Relaxed structures: R-3m RbYS2(0001) on Fm-3m SrF2(111)

2 cells of RbYS2(0001) on 2 of SrF2(111), with [11-20] along [10-1]; the film is strained by +0.9% and +0.9% in the plane and −0.5% along its normal. The learned potential PET-MAD placed the film on the substrate, for up to three pairs of terminations. DFT then relaxed up to 6 Å on each side of the interface, with the rest of the substrate held and the rest of the film rigid, and the same atoms of each slab alone.

The interface (24 F, 6 Rb, 12 S, 12 Sr and 6 Y atoms), relaxed in r2SCAN+rVV10:
60
Lattice="4.0827 0 0 0 7.0715 0 0 0 56" pbc="T T F"
F 0.004 0.002 6.895
F 2.046 3.538 6.895
Sr 2.043 1.178 7.71
Sr 0.002 4.714 7.71
F 0.004 2.357 8.549
F 2.045 5.893 8.549
F 2.043 1.18 10.187
F 0.001 4.716 10.187
Sr 4.081 2.357 11.027
Sr 2.039 5.893 11.027
F 0 0 11.863
F 2.041 3.536 11.863
F 0 2.357 13.53
F 2.041 5.893 13.53
Sr 0 0 14.363
Sr 2.041 3.536 14.363
F 2.041 1.179 15.197
F 0 4.714 15.197
F 0 0 16.863
F 2.041 3.536 16.863
Sr 2.041 1.179 17.697
Sr 0 4.714 17.697
F 0 2.357 18.53
F 2.041 5.893 18.53
F 2.041 1.179 20.197
F 0 4.714 20.197
Sr 0.001 2.341 21.018
Sr 2.042 5.906 21.027
F 2.042 3.542 21.832
F 0.001 7.059 21.892
F 0.003 2.313 23.495
F 2.044 5.926 23.517
Sr 2.045 3.556 24.249
Sr 0.003 7.033 24.421
F 0.003 4.642 25.04
F 2.045 1.255 25.175
Rb 0.012 2.457 27.111
S 0.014 0.071 29.043
S 2.055 3.63 29.07
Y 2.055 1.233 30.523
Y 0.014 4.824 30.508
S 0.014 2.443 31.972
S 2.055 5.969 31.987
Rb 0.014 0.08 34.299
Rb 2.056 3.615 34.299
S 2.055 1.26 36.627
S 0.013 4.795 36.627
Y 0.014 2.436 38.09
Y 2.056 5.972 38.09
S 0.015 0.08 39.554
S 2.056 3.615 39.554
Rb 2.056 1.258 41.879
Rb 0.014 4.794 41.879
S 0.012 2.419 44.183
S 2.053 5.99 44.184
Y 2.052 3.639 45.63
Y 0.011 0.061 45.677
S 2.054 1.27 47.121
S 0.014 4.784 47.093
Rb 0.013 2.466 49.154

The strained slab of R-3m RbYS2(0001) alone (6 Rb, 12 S and 6 Y atoms), relaxed in r2SCAN+rVV10:
24
Lattice="4.0827 0 0 0 7.0715 0 0 0 35.84" pbc="T T F"
Rb 0.021 2.389 6.896
S 0.021 0.064 8.901
S 2.063 3.583 8.872
Y 0.021 4.797 10.325
Y 2.063 1.212 10.368
S 0.021 2.432 11.807
S 2.063 5.934 11.808
Rb 0.021 0.058 14.13
Rb 2.062 3.593 14.13
S 2.061 1.238 16.458
S 0.02 4.773 16.458
Y 0.021 2.414 17.921
Y 2.062 5.95 17.921
S 0.021 0.058 19.385
S 2.063 3.593 19.385
Rb 2.062 1.236 21.71
Rb 0.021 4.772 21.71
S 0.018 2.397 24.014
S 2.06 5.968 24.015
Y 0.018 0.039 25.508
Y 2.058 3.617 25.461
S 0.021 4.762 26.924
S 2.061 1.248 26.952
Rb 0.02 2.444 28.985
